Relaxed structures from a DFT study of anatase TiO2 with 1 Be for Ti and 2 F for O in 16 formula units; lowest arrangement found, stress-free

They can include metastable forms, forms that only their symmetry keeps from distorting, and reference structures, such as a clean host or a free molecule. Many lattices were held, and may come from another functional. Learned potentials proposed many of the starting structures, and made any amorphous part.

A crystal, started in the anatase structure (1 Be, 2 F, 30 O and 15 Ti atoms), loosely relaxed in PBEsol with the lattice free:
48
Lattice="7.5166 -0.0018 -0.0044 -0.0018 7.5895 0.0259 -0.0055 0.0323 9.5073" pbc="T T T"
Ti 3.773 0.027 0.037
Ti 0.005 3.802 0.016
Ti 0.005 7.582 0.038
Ti 3.768 3.712 0.111
F 3.733 5.663 0.129
O 3.8 1.845 0.333
O 7.505 1.89 0.399
O 0.042 5.684 0.415
O 3.748 3.701 1.923
O 0.031 3.793 1.995
O 3.756 7.528 1.957
O 7.497 7.577 2
Ti 0.006 1.895 2.364
Ti 3.763 1.91 2.387
Ti 0.138 5.69 2.388
O 1.879 1.835 2.779
O 5.647 1.869 2.778
F 5.688 5.684 2.753
O 1.914 5.777 2.79
Be 3.402 6.289 2.83
O 7.511 5.659 4.346
O 3.775 5.885 4.319
O 3.762 1.863 4.353
O 0.007 1.979 4.36
Ti 1.875 1.885 4.769
Ti 5.653 1.906 4.757
Ti 1.852 5.666 4.823
Ti 5.583 5.696 4.811
O 5.715 0.023 5.147
O 5.585 3.815 5.146
O 1.94 3.809 5.156
O 1.823 7.605 5.189
O 1.853 1.908 6.738
O 5.663 1.912 6.735
O 5.602 5.703 6.716
O 1.893 5.696 6.755
Ti 5.638 0.026 7.118
Ti 5.617 3.793 7.147
Ti 1.911 3.787 7.162
Ti 1.888 7.605 7.156
O 3.763 0.034 7.503
O -0.002 3.828 7.549
O 3.763 3.761 7.509
O -0.002 7.584 7.566
O 1.893 3.788 9.129
O 5.63 3.838 9.128
O 1.885 7.617 9.141
O 5.634 7.569 9.131

A crystal, started in the anatase structure (1 Be, 2 F, 30 O and 15 Ti atoms), loosely relaxed in PBEsol with the lattice free:
48
Lattice="7.5394 0.0002 0.0012 0.0002 7.5039 -0.002 0.0016 -0.0027 9.581" pbc="T T T"
F 0.016 1.412 0.367
O 3.771 1.882 0.354
O 3.771 5.636 0.357
O 7.536 5.912 0.357
O 0.016 3.701 1.693
O 3.805 0.004 1.932
O 3.759 3.756 1.93
Ti 3.773 1.88 2.334
Ti 3.774 5.638 2.346
O 7.512 0 2.401
Ti 0.002 1.823 2.384
Ti 0.001 5.728 2.384
O 1.893 1.911 2.752
O 5.652 1.948 2.751
O 5.654 5.54 2.76
O 1.89 5.576 2.759
O 3.77 1.792 4.333
O 0.004 2.001 4.315
O 3.77 5.712 4.327
O 0.004 5.501 4.358
Ti 1.898 1.891 4.728
Ti 5.651 1.881 4.73
Ti 1.892 5.597 4.73
Ti 5.656 5.608 4.733
O 5.736 -0.002 5.14
O 1.975 3.742 5.151
O 5.562 3.743 5.16
O 1.781 7.501 5.161
O 1.866 1.877 6.725
O 5.704 1.872 6.721
O 1.942 5.619 6.721
O 5.627 5.625 6.719
Ti 5.666 3.736 7.149
Ti 1.817 7.491 7.085
Ti 5.651 7.493 7.118
Ti 1.893 3.737 7.157
O 3.767 0.029 7.547
O 0.007 3.821 7.515
O 3.78 3.705 7.57
O 0.031 7.462 7.625
O 1.872 3.8 9.121
O 5.683 3.796 9.127
F 1.958 7.48 9.133
O 5.663 7.486 9.101
Be 7.284 7.442 9.257
Ti 3.905 0.004 9.507
Ti 3.778 3.764 9.531
Ti 0.005 4.158 9.501

A crystal, started in the anatase structure (BeTi15O30F2), loosely relaxed in PBEsol with the lattice free:
{"group": "C2", "cell": {"a": 10.667, "b": 10.671, "c": 9.443, "beta": 90.15}, "sites": [["Be", "2a", 0, 0.7142, 0], ["F", "4c", 0.1274, 0.8784, 0.9686], ["O", "4c", 0.0003, 0.4994, 0.7094], ["O", "4c", 0.0004, 0.9973, 0.2903], ["O", "4c", 0.0024, 0.2478, 0.7904], ["O", "4c", 0.0064, 0.748, 0.8112], ["O", "4c", 0.1213, 0.6264, 0.0336], ["O", "4c", 0.1219, 0.8704, 0.547], ["O", "4c", 0.1232, 0.6254, 0.4557], ["O", "4c", 0.1249, 0.1253, 0.0421], ["O", "4c", 0.1252, 0.3745, 0.9584], ["O", "4c", 0.1261, 0.3741, 0.5407], ["O", "4c", 0.1263, 0.1217, 0.4603], ["O", "4c", 0.2457, 0.7513, 0.2905], ["O", "4c", 0.2475, 0.2506, 0.2904], ["O", "4c", 0.2491, 0.5008, 0.7887], ["O", "4c", 0.2499, 0.0004, 0.7984], ["Ti", "2a", 0, 0.2505, 0], ["Ti", "2b", 0, 0.4993, 0.5], ["Ti", "2b", 0, 0.999, 0.5], ["Ti", "4c", 0.1206, 0.6276, 0.245], ["Ti", "4c", 0.1212, 0.8688, 0.752], ["Ti", "4c", 0.124, 0.1235, 0.2489], ["Ti", "4c", 0.1264, 0.3743, 0.7503], ["Ti", "4c", 0.2405, 0.5097, 0.9989], ["Ti", "4c", 0.2499, 0.7479, 0.5]]}

A crystal, started in the anatase structure (1 Be, 2 F, 30 O and 15 Ti atoms), loosely relaxed in PBEsol with the lattice free:
48
Lattice="7.5246 0.0035 -0.0034 0.0036 7.6103 -0.0417 -0.0042 -0.0518 9.5076" pbc="T T T"
O 3.81 1.899 0.408
O 7.511 1.893 0.369
O 0.042 5.702 0.353
O 3.74 5.709 0.351
O 0.068 3.808 1.935
O 3.689 3.818 1.946
O 3.828 0.011 1.981
O 7.463 0.006 1.973
Ti 0.031 1.861 2.305
Ti 3.825 1.897 2.314
Ti 0.037 5.683 2.309
Ti 3.737 5.708 2.314
O 5.65 5.672 2.717
O 1.886 5.795 2.712
O 1.89 1.853 2.777
O 5.631 2.104 2.819
O 7.493 1.974 4.337
Be 6.019 2.525 4.305
O 0.028 5.595 4.292
O 3.75 5.63 4.292
F 3.713 1.865 4.373
Ti 5.65 5.658 4.617
Ti 1.746 1.866 4.744
Ti 1.887 5.668 4.735
O 1.909 3.757 5.123
O 1.856 7.575 5.095
O 5.667 3.781 5.165
O 5.669 7.375 5.199
O 1.839 1.86 6.716
O 1.907 5.669 6.682
F 5.594 5.596 6.835
O 5.687 1.837 6.923
Ti 5.644 0.057 7.042
Ti 1.882 -0.028 7.115
Ti 5.642 3.593 7.093
Ti 1.884 3.766 7.086
O 3.763 3.744 7.503
O 0.002 3.803 7.5
O 0.001 7.493 7.478
O 3.765 7.559 7.473
O 1.884 -0.022 9.1
O 1.886 3.717 9.073
O 5.644 3.764 9.11
O 5.643 7.506 9.078
Ti 3.782 7.543 9.445
Ti 7.5 7.536 9.431
Ti -0.002 3.753 9.476
Ti 3.762 3.765 9.484

A crystal, started in the anatase structure (1 Be, 2 F, 30 O and 15 Ti atoms), relaxed in PBEsol with the lattice free:
48
Lattice="7.5313 0 0.0028 0 7.541 0.0202 0.0036 0.0251 9.5345" pbc="T T T"
Ti 3.783 3.757 0.028
Ti 3.918 7.525 0.037
Ti 0.018 3.894 0.066
F 0.011 1.888 0.397
O 3.798 1.866 0.424
O 3.763 5.645 0.426
O 0.018 5.72 0.391
O 0.035 3.779 1.937
O 3.766 3.757 2.004
O 3.814 7.527 2.018
O 7.518 0.021 2.164
Ti 0.016 1.805 2.417
Ti 3.78 1.867 2.396
Ti 3.781 5.641 2.41
Ti 0.019 5.737 2.394
O 1.906 1.889 2.808
O 5.657 1.932 2.81
O 5.662 5.613 2.816
O 1.9 5.651 2.82
O 3.778 1.838 4.398
O 0.017 1.904 4.37
O 0.017 5.625 4.4
O 3.778 5.676 4.391
Ti 1.902 1.896 4.784
Ti 5.663 1.898 4.777
Ti 1.897 5.627 4.791
Ti 5.669 5.638 4.787
O 1.917 3.757 5.194
O 5.637 3.761 5.197
O 1.849 7.531 5.235
O 5.687 7.538 5.204
O 1.863 1.871 6.776
O 5.716 1.875 6.77
O 1.964 5.636 6.781
O 5.623 5.645 6.772
Ti 1.844 7.524 7.146
Ti 5.643 7.547 7.148
Ti 1.896 3.756 7.197
Ti 5.68 3.771 7.189
O 3.777 0.025 7.596
O 3.789 3.716 7.592
O 0.02 3.808 7.565
O 0.035 7.406 7.652
O 1.897 3.774 9.162
O 5.676 3.797 9.166
Be 7.224 7.081 9.179
O 5.7 7.5 9.176
F 1.944 7.564 9.205

A crystal, started in the anatase structure (1 Be, 2 F, 30 O and 15 Ti atoms), relaxed in r2SCAN+rVV10 with the lattice free:
48
Lattice="7.5414 0.0003 0.003 0.0003 7.5507 0.0177 0.0038 0.022 9.5033" pbc="T T T"
Ti 3.789 3.759 0.027
Ti 3.923 7.532 0.035
Ti 0.019 3.891 0.065
F 0.011 1.889 0.382
O 3.807 1.867 0.418
O 0.025 5.723 0.384
O 3.761 5.651 0.415
O 0.039 3.78 1.934
O 3.769 3.761 2.002
O 3.826 7.535 2.014
O 7.525 0.019 2.167
Ti 0.018 1.805 2.402
Ti 3.786 1.868 2.387
Ti 3.786 5.647 2.402
Ti 0.022 5.748 2.383
O 1.91 1.883 2.791
O 5.666 1.935 2.793
O 5.672 5.617 2.798
O 1.904 5.662 2.806
O 3.784 1.838 4.389
O 0.019 1.915 4.355
O 0.018 5.626 4.391
O 3.784 5.688 4.38
Ti 1.905 1.897 4.768
Ti 5.674 1.903 4.757
Ti 1.902 5.636 4.778
Ti 5.679 5.646 4.768
O 1.928 3.761 5.172
O 5.641 3.767 5.174
O 1.847 7.541 5.215
O 5.701 7.549 5.177
O 1.852 1.873 6.761
O 5.734 1.879 6.752
O 1.972 5.645 6.767
O 5.623 5.654 6.752
Ti 1.841 7.536 7.13
Ti 5.65 7.564 7.12
Ti 1.898 3.761 7.172
Ti 5.687 3.78 7.163
O 0.02 3.826 7.531
O 3.782 0.035 7.565
O 3.794 3.714 7.562
O 0.033 7.403 7.625
O 1.9 3.765 9.137
O 5.685 3.799 9.142
Be 7.213 7.052 9.133
O 5.708 7.499 9.147
F 1.952 0.03 9.166

A crystal, started in the anatase structure (1 Be, 2 F, 30 O and 15 Ti atoms), relaxed in LDA with the lattice free:
48
Lattice="7.4719 -0.0007 -0.001 -0.0007 7.479 0.017 -0.0012 0.0211 9.4331" pbc="T T T"
Ti 3.752 3.724 0.024
Ti 0.018 3.86 0.048
Ti 3.889 7.463 0.037
O 3.758 1.849 0.412
F 0.015 1.864 0.368
O 3.73 5.596 0.412
O 0.02 5.67 0.369
O 0.029 3.74 1.914
O 3.733 3.724 1.985
O 3.779 7.463 2.001
O 7.45 0.018 2.085
Ti 0.01 1.796 2.377
Ti 3.745 1.85 2.369
Ti 3.746 5.592 2.381
Ti 0.014 5.686 2.353
O 1.884 1.87 2.769
O 5.61 1.912 2.768
O 1.879 5.603 2.779
O 5.615 5.564 2.774
O 0.013 1.875 4.319
O 0.013 5.585 4.348
O 3.745 5.629 4.346
O 3.744 1.816 4.352
Ti 1.88 1.872 4.73
Ti 5.616 1.872 4.724
Ti 1.876 5.582 4.736
Ti 5.622 5.592 4.731
O 1.893 3.723 5.13
O 5.593 3.727 5.133
O 5.645 7.471 5.146
O 1.83 7.466 5.174
O 1.85 1.852 6.707
O 5.663 1.854 6.7
O 1.938 5.59 6.712
O 5.58 5.598 6.703
Ti 1.879 3.721 7.112
Ti 5.626 3.732 7.105
Ti 1.833 7.46 7.08
Ti 5.615 7.476 7.087
O 3.744 0.017 7.522
O 3.753 3.688 7.498
O 0.015 3.771 7.476
O 0.034 7.36 7.588
O 1.878 3.732 9.064
O 5.624 3.75 9.068
Be 7.193 7.072 9.128
O 5.659 7.444 9.096
F 1.912 7.496 9.12
